Relaxed structures from a DFT study of a Si dangling bond (backed by three Si) near the interface of HfO2/SiO2 on Si(001)

They can include metastable forms and reference structures, such as a clean host or a free molecule. Learned potentials proposed many of the starting structures, and made any amorphous part.

A reaction's end (H4Hf33O130Si122), relaxed in r2SCAN:
289
Lattice="10.8885 0 0 0 10.8885 0 1.0762 -0.3654 37.9438" pbc="T T T"
O 2.874 2.742 0.12
H 8.455 2.783 0.176
O 8.335 8.124 0.179
Si 9.492 9.261 0.235
Si 4.037 3.88 0.256
Si 9.618 4.031 0.286
Si 1.603 1.758 0.425
Si 2.026 7.063 0.361
Si 4.123 9.406 0.4
Si 7.23 6.972 0.503
Si 7.354 1.623 0.558
Si 0.27 8.163 1.529
Si 2.849 0.073 1.599
Si 5.672 2.821 1.638
Si 8.538 0.007 1.704
Si 3.056 5.486 1.707
Si 5.66 8.218 1.725
Si 0.111 2.862 1.809
Si 8.392 5.391 1.766
Si 4.291 1.394 2.97
Si 9.808 6.826 2.995
Si 1.556 9.552 2.982
Si 7.057 9.588 3.041
Si 9.808 1.364 3.139
Si 6.99 4.119 3.111
Si 1.599 4.178 3.064
Si 4.37 6.829 3.111
Si 0.27 -0.011 4.448
Si 5.659 0.052 4.374
Si 8.374 2.727 4.422
Si 2.96 2.763 4.371
Si 0.246 5.515 4.425
Si 2.935 8.209 4.373
Si 8.433 8.193 4.367
Si 5.685 5.479 4.491
Si 4.309 9.563 5.749
Si 1.625 1.392 5.767
Si 7.009 1.388 5.772
Si 4.29 4.107 5.784
Si 9.76 4.114 5.757
Si 1.594 6.868 5.774
Si 7.081 6.85 5.784
Si 9.764 9.538 5.777
Si 2.97 0.038 7.143
Si 8.387 0.022 7.106
Si 0.237 2.748 7.117
Si 5.663 2.754 7.129
Si 2.94 5.493 7.12
Si 8.417 5.469 7.149
Si 0.229 8.188 7.147
Si 5.685 8.206 7.121
Si 4.334 1.4 8.509
Si 9.74 1.384 8.47
Si 1.587 4.135 8.477
Si 7.024 4.104 8.491
Si 4.318 6.829 8.484
Si 9.766 6.832 8.521
Si 1.592 9.55 8.491
Si 7.05 9.564 8.491
Si 11.077 -0.001 9.824
Si 8.369 2.727 9.848
Si 2.975 2.803 9.828
Si 5.712 0.042 9.856
Si 5.67 5.465 9.856
Si 11.119 5.463 9.871
Si 2.971 8.199 9.85
Si 8.388 8.195 9.869
Si 1.582 1.4 11.07
Si 9.705 4.105 11.191
Si 1.603 6.837 11.212
Si 7.01 6.835 11.22
Si 4.373 9.555 11.193
Si 7.044 1.375 11.28
Si 4.336 4.122 11.268
Si 9.725 9.554 11.262
Si 2.985 0.103 12.401
Si 11.079 2.674 12.43
Si 2.981 5.53 12.603
Si 8.359 5.479 12.575
Si 5.697 8.198 12.63
Si 11.126 8.188 12.577
Si 8.344 -0.024 12.693
Si 5.693 2.743 12.655
Si 1.545 4.057 13.714
Si 1.685 9.622 13.745
Si 4.295 1.328 13.936
Si 9.8 1.341 13.925
Si 9.75 6.831 13.938
Si 7.03 4.135 14.027
Si 4.269 6.933 14.047
Si 7.016 9.498 14.158
Si 2.634 2.53 15.071
Si 10.953 5.195 15.08
Si 0.57 0.195 15.164
Si 8.741 2.981 15.191
Si 3.29 8.786 15.225
Si 5.107 10.414 15.246
Si 5.862 5.776 15.313
Si 8.252 7.86 15.465
O 1.58 1.4 15.614
O 9.858 4.095 15.684
O 7.071 6.776 15.769
H 0.854 5.82 16.164
O 3.056 3.346 16.412
O 8.182 2.2 16.515
H 5.382 -0.042 16.647
O 11.204 10.255 16.562
O 5.12 5.416 16.72
O 2.494 8.659 16.688
O 8.916 8.115 16.955
Si 1.288 9.37 17.537
O 6.462 3.545 17.893
Si 7.854 2.724 18.011
Si 2.585 3.397 17.96
O 10.031 5.927 17.988
O 1.06 3.989 18.081
Si 5.31 4.655 18.125
Si 9.788 7.518 18.198
O 11.228 8.258 18.231
O 9.213 3.489 18.505
O 2.676 1.914 18.573
O 3.82 4.23 18.639
Si 10.493 4.509 18.648
O 1.969 10.274 18.693
O 7.453 1.505 18.969
O 5.949 5.576 19.295
Si 2.066 0.774 19.526
O 9.005 7.751 19.63
O 11.45 1.287 19.89
O 6.661 10.079 19.985
O 10.715 4.759 20.22
Si 7.528 0.552 20.259
O 9.124 0.262 20.446
Si 6.379 5.192 20.812
O 2.929 0.594 20.876
Si 10.387 1.041 21.058
O 7.822 4.534 21.088
Si 9.19 7.998 21.227
Hf 5.99 8.807 21.314
O 5.273 4.161 21.439
O 6.373 6.666 21.513
O 7.069 1.219 21.648
O 10.357 8.962 21.593
O 3.243 5.763 21.666
Hf 9.712 4.473 21.831
O 10.026 2.425 21.901
O 4.139 8.236 21.885
O 9.312 6.587 22.079
O 7.848 8.577 22.054
O 2.839 3.149 22.171
Si 3.878 4.37 22.195
O 1.54 7.702 22.153
O 11.044 0.289 22.337
Si 3.004 7.19 22.373
O 5.385 10.282 22.578
Hf 3.137 1.04 22.791
O 11.283 4.82 23.15
Hf 0.684 9.238 23.128
Hf 7.572 6.641 23.335
O 2.576 9.961 23.289
Hf 6.568 0.856 23.537
O 4.891 1.962 23.585
O 1.581 1.819 23.741
O 6.46 5.013 23.823
O 3.83 4.605 23.853
Hf 10.426 1.545 23.959
O 8.399 1.986 24.008
O 8.85 4.869 23.951
O 3.336 7.212 24.048
O 5.87 7.62 24.043
Hf 4.429 9.198 24.128
Hf 1.836 3.833 24.179
Hf 10.418 6.035 24.739
O 11.451 7.83 24.662
O 10.623 10.606 24.734
O 8.718 7.453 24.793
O 6.21 10.151 24.892
Hf 7.493 3.61 25.016
Hf 5.029 5.928 24.988
O 3.705 0.339 25.06
O 10.986 3.077 25.262
O 6.569 1.674 25.547
O 1.368 5.482 25.472
Hf 4.53 2.201 25.725
O 2.705 3.013 25.903
O 5.576 4.014 25.932
Hf 2.146 7.318 26.013
O 3.704 8.775 26.031
O 6.687 6.273 26.329
O 3.747 6.024 26.51
O 8.592 9.767 26.526
O 9.777 5.992 26.613
Hf 6.809 -0.245 26.757
Hf 8.285 7.584 26.788
Hf 10.51 10.422 26.79
O 1.442 0.777 26.851
O 7.982 3.755 26.91
O 1.266 9.119 26.87
Hf 3.007 10.475 26.907
O 9.909 1.453 27.036
Hf 0.922 2.714 27.16
O 4.676 0.89 27.355
O 6.478 8.819 27.557
Hf 6.494 4.912 27.894
O 9.957 7.939 28.027
O 1.932 6.903 28.072
O 7.249 1.131 28.193
O 10.372 3.91 28.211
O 2.223 3.786 28.322
Hf 8.859 2.49 28.384
O 4.889 3.665 28.454
Hf 3.362 5.466 28.496
O 8.009 6.165 28.553
Hf 9.939 5.849 28.755
O 5.206 6.386 28.849
O 2.756 9.72 28.867
O 10.604 10.33 28.873
Hf 11.707 8.508 28.978
Hf 5.578 1.874 29.206
O 0.902 1.864 29.353
O 7.283 3.469 29.408
Hf 5.739 8.327 29.385
O 5.389 10.488 29.664
O 3.705 1.508 29.898
O 11.054 6.928 30.115
Hf 2.331 2.968 30.206
O 9.255 1.87 30.276
O 2.879 5.109 30.382
O 7.353 8.184 30.362
Hf 3.584 10.364 30.524
Hf 10.88 0.483 30.587
O 9.519 4.647 30.768
O 4.382 8.47 30.887
O 0.903 9.355 30.885
O 5.832 2.498 31.237
Hf 7.908 3.244 31.399
O 1.924 0.852 31.61
O 1.036 3.678 31.672
Si 7.687 8.397 31.928
Si 10.554 4.484 31.991
O 3.484 3.379 32.066
O 7.057 4.924 32.092
Hf 11.143 7.855 32.133
O 9.15 7.842 32.193
O 9.859 0.084 32.276
O 2.374 7.205 32.255
O 7.437 9.951 32.278
Si 4.81 2.595 32.509
Hf 2.492 5.178 32.465
O 7.787 1.704 32.634
O 11.213 5.805 32.636
O 3.191 9.834 32.7
O 6.483 7.588 32.759
Si 8.381 0.237 32.905
O 4.238 1.113 32.884
O 4.705 5.942 32.945
Si 2.725 0.471 32.999
Hf 4.034 7.948 32.953
O 9.744 3.569 33.099
Si 6.354 5.937 33.103
O 5.419 3.316 33.839
O 11.179 8.704 33.923
O 1.911 0.769 34.325
O 2.426 5.196 34.426
O 8.216 0.036 34.525
O 7.151 5.841 34.525
Si 9.956 3.41 34.767
O 3.394 7.621 34.812
O 11.484 2.859 35.087
O 9.243 7.45 35.24
O 3.46 2.547 35.327
O 8.775 2.455 35.304
O 9.585 4.887 35.294
Si 5.085 2.801 35.365
Si 2.429 6.452 35.441
Si 10.739 8.124 35.354
Si 7.761 1.203 35.541
O 6.158 1.563 35.507
Si 1.937 1.945 35.457
Si 8.456 6.052 35.486
O 11.807 6.969 35.734
O 5.436 3.817 36.595
O 10.805 9.223 36.582
O 1.878 1.241 36.917
O 2.877 5.9 36.904
O 8.041 0.663 37.04
O 7.849 6.004 36.992
H 5.838 9.61 37.127
O 4.118 7.903 37.872

A reaction's end (H4Hf33O130Si122), relaxed in HSE06:
289
Lattice="10.8885 0 0 0 10.8885 0 1.0762 -0.3654 37.9438" pbc="T T T"
O 2.876 2.725 0.153
H 8.438 2.764 0.229
O 8.335 8.116 0.213
Si 4.034 3.863 0.276
Si 9.611 4.016 0.301
Si 9.491 9.25 0.254
Si 1.605 1.744 0.446
Si 2.026 7.061 0.374
Si 4.122 9.4 0.426
Si 7.23 6.966 0.523
Si 7.347 1.612 0.581
Si 0.269 8.153 1.546
Si 2.847 0.065 1.623
Si 8.532 -0.008 1.72
Si 5.665 2.809 1.662
Si 3.05 5.475 1.715
Si 5.657 8.206 1.744
Si 0.106 2.848 1.823
Si 8.389 5.38 1.782
Si 4.287 1.384 2.989
Si 9.806 6.816 3.006
Si 1.551 9.543 2.997
Si 6.986 4.109 3.125
Si 1.595 4.168 3.072
Si 4.366 6.816 3.122
Si 7.054 9.577 3.056
Si 9.803 1.352 3.15
Si 5.657 0.042 4.384
Si 8.371 2.717 4.428
Si 2.955 2.756 4.38
Si 0.243 5.504 4.432
Si 2.932 8.198 4.38
Si 8.431 8.182 4.375
Si 0.266 -0.021 4.457
Si 5.681 5.469 4.5
Si 1.621 1.384 5.771
Si 7.006 1.379 5.777
Si 4.286 4.098 5.789
Si 9.757 4.105 5.76
Si 7.078 6.841 5.789
Si 1.59 6.858 5.777
Si 9.759 9.528 5.782
Si 4.306 9.553 5.753
Si 2.967 0.03 7.142
Si 8.384 0.013 7.105
Si 0.233 2.74 7.117
Si 5.66 2.744 7.129
Si 2.936 5.485 7.12
Si 8.414 5.459 7.148
Si 0.226 8.179 7.147
Si 5.682 8.197 7.121
Si 4.33 1.392 8.506
Si 9.736 1.377 8.466
Si 1.583 4.127 8.472
Si 7.021 4.095 8.486
Si 4.314 6.822 8.48
Si 9.763 6.823 8.517
Si 1.59 9.542 8.486
Si 7.046 9.556 8.486
Si 5.709 0.034 9.848
Si 11.074 -0.009 9.814
Si 8.365 2.719 9.84
Si 2.971 2.796 9.819
Si 5.666 5.457 9.845
Si 2.969 8.193 9.842
Si 11.117 5.455 9.863
Si 8.384 8.187 9.86
Si 1.578 1.392 11.056
Si 9.702 4.099 11.178
Si 1.601 6.831 11.199
Si 7.005 6.828 11.205
Si 4.371 9.547 11.183
Si 9.722 9.547 11.248
Si 7.041 1.368 11.269
Si 4.332 4.116 11.255
Si 2.983 0.098 12.383
Si 11.074 2.666 12.412
Si 5.689 2.738 12.638
Si 2.98 5.527 12.586
Si 8.354 5.474 12.555
Si 5.695 8.191 12.614
Si 11.123 8.182 12.558
Si 8.342 -0.032 12.676
Si 1.543 4.052 13.688
Si 1.684 9.616 13.722
Si 4.291 1.323 13.914
Si 9.796 1.334 13.905
Si 9.744 6.827 13.914
Si 7.026 4.132 14.004
Si 4.269 6.929 14.031
Si 7.016 9.488 14.136
Si 2.631 2.527 15.046
Si 10.944 5.188 15.047
Si 0.57 0.191 15.136
Si 8.734 2.975 15.166
Si 3.292 8.785 15.198
Si 5.108 10.407 15.213
Si 5.865 5.773 15.295
Si 8.252 7.855 15.447
O 1.575 1.398 15.574
O 9.849 4.09 15.643
O 7.071 6.775 15.743
H 0.839 5.808 16.137
O 3.04 3.339 16.391
O 8.178 2.203 16.494
O 11.214 10.258 16.537
H 5.385 -0.054 16.615
O 5.134 5.408 16.704
O 2.505 8.671 16.665
O 8.918 8.107 16.936
Si 1.297 9.377 17.511
Si 2.58 3.399 17.939
O 6.468 3.542 17.884
Si 7.86 2.726 17.991
O 10.043 5.936 17.983
O 1.064 4.003 18.071
Si 5.314 4.649 18.108
Si 9.798 7.525 18.18
O 11.235 8.265 18.199
O 9.216 3.499 18.472
O 2.656 1.92 18.558
O 3.823 4.221 18.608
Si 10.495 4.514 18.635
O 1.97 10.279 18.673
O 7.469 1.512 18.957
O 5.942 5.565 19.287
Si 2.057 0.776 19.509
O 9.027 7.767 19.616
O 11.44 1.272 19.882
O 6.655 10.09 19.971
Si 7.524 0.558 20.247
O 10.699 4.745 20.209
O 9.116 0.264 20.45
Si 6.367 5.193 20.806
O 2.922 0.609 20.856
Si 10.382 1.039 21.053
O 7.806 4.54 21.095
Si 9.189 7.996 21.217
Hf 5.984 8.809 21.292
O 5.258 4.173 21.439
O 6.357 6.668 21.501
O 7.058 1.222 21.634
O 10.344 8.956 21.621
O 3.233 5.777 21.673
Hf 9.701 4.474 21.823
O 10.024 2.423 21.894
O 4.141 8.243 21.884
O 7.838 8.564 22.028
O 9.302 6.583 22.062
O 2.833 3.166 22.176
Si 3.869 4.386 22.2
O 1.546 7.722 22.153
O 11.038 0.291 22.333
Si 3.005 7.206 22.376
O 5.407 10.267 22.576
Hf 3.119 1.053 22.771
Hf 0.688 9.249 23.133
O 11.262 4.816 23.152
Hf 7.562 6.643 23.322
O 2.585 9.977 23.28
Hf 6.565 0.861 23.523
O 4.873 1.945 23.573
O 1.571 1.834 23.724
O 6.455 5.021 23.832
Hf 10.423 1.557 23.949
O 3.825 4.616 23.853
O 8.839 4.877 23.944
O 8.392 1.996 24.003
O 3.336 7.227 24.047
O 5.867 7.618 24.049
Hf 4.432 9.207 24.128
Hf 1.829 3.843 24.182
Hf 10.408 6.044 24.731
O 11.447 7.84 24.663
O 10.626 10.626 24.735
O 8.71 7.446 24.784
O 6.207 10.167 24.894
Hf 7.484 3.619 25.02
Hf 5.028 5.93 24.997
O 3.698 0.34 25.074
O 10.988 3.074 25.263
O 6.558 1.689 25.526
O 1.359 5.495 25.458
Hf 4.52 2.197 25.71
O 2.698 3.017 25.896
O 5.569 4.017 25.936
Hf 2.142 7.325 26.014
O 3.694 8.784 26.028
O 6.681 6.277 26.338
O 3.737 6.034 26.513
O 8.597 9.772 26.523
O 9.771 6.002 26.608
Hf 6.815 -0.237 26.755
Hf 8.286 7.585 26.785
Hf 10.515 10.437 26.792
O 1.444 0.781 26.864
O 7.968 3.759 26.916
O 1.266 9.128 26.876
Hf 3.007 10.478 26.917
O 9.915 1.463 27.051
Hf 0.919 2.716 27.165
O 4.676 0.908 27.352
O 6.49 8.834 27.565
Hf 6.494 4.922 27.903
O 9.959 7.934 28.025
O 1.925 6.905 28.069
O 7.241 1.146 28.184
O 10.367 3.918 28.213
O 2.223 3.786 28.326
Hf 8.855 2.5 28.39
O 4.892 3.687 28.475
Hf 3.36 5.47 28.499
O 8.011 6.174 28.552
Hf 9.942 5.862 28.748
O 5.198 6.403 28.85
O 2.758 9.721 28.879
O 10.607 10.329 28.87
Hf 11.705 8.513 28.979
Hf 5.574 1.882 29.208
O 0.899 1.871 29.369
O 7.282 3.472 29.418
Hf 5.745 8.341 29.392
O 5.384 10.495 29.657
O 3.707 1.515 29.904
O 11.048 6.935 30.114
Hf 2.331 2.976 30.213
O 9.244 1.862 30.273
O 2.867 5.108 30.381
O 7.352 8.204 30.377
Hf 3.588 10.374 30.532
Hf 10.874 0.483 30.588
O 9.527 4.625 30.799
O 4.397 8.49 30.901
O 0.888 9.355 30.886
O 5.839 2.489 31.249
Hf 7.909 3.243 31.408
O 1.923 0.846 31.616
O 1.051 3.678 31.691
Si 7.697 8.406 31.939
Si 10.568 4.474 32.016
O 3.5 3.393 32.06
O 7.062 4.918 32.116
Hf 11.146 7.854 32.14
O 9.158 7.85 32.193
O 9.864 0.092 32.281
O 2.387 7.21 32.261
O 7.449 9.955 32.302
Si 4.812 2.596 32.515
Hf 2.502 5.186 32.47
O 7.805 1.71 32.646
O 11.229 5.806 32.632
O 3.196 9.841 32.704
O 6.5 7.591 32.769
Si 8.393 0.244 32.919
O 4.229 1.12 32.883
Si 2.722 0.472 33.005
O 4.723 5.957 32.959
Hf 4.044 7.955 32.963
O 9.778 3.57 33.139
Si 6.369 5.943 33.118
O 5.41 3.305 33.853
O 11.172 8.694 33.935
O 1.914 0.771 34.333
O 2.439 5.212 34.43
O 8.232 0.043 34.538
O 7.164 5.849 34.539
Si 9.975 3.407 34.803
O 3.407 7.631 34.82
O 11.5 2.854 35.127
O 8.797 2.448 35.329
O 9.586 4.879 35.328
O 9.257 7.439 35.264
O 3.47 2.526 35.35
Si 5.09 2.786 35.379
Si 2.445 6.464 35.447
Si 10.747 8.119 35.369
O 6.176 1.561 35.511
Si 1.947 1.93 35.48
Si 8.462 6.049 35.508
Si 7.776 1.204 35.557
O 11.825 6.978 35.743
O 5.436 3.791 36.617
O 10.805 9.21 36.604
O 1.892 1.221 36.934
O 2.886 5.912 36.911
O 7.849 6.008 37.01
O 8.039 0.669 37.059
H 5.839 9.603 37.156
O 4.114 7.905 37.903
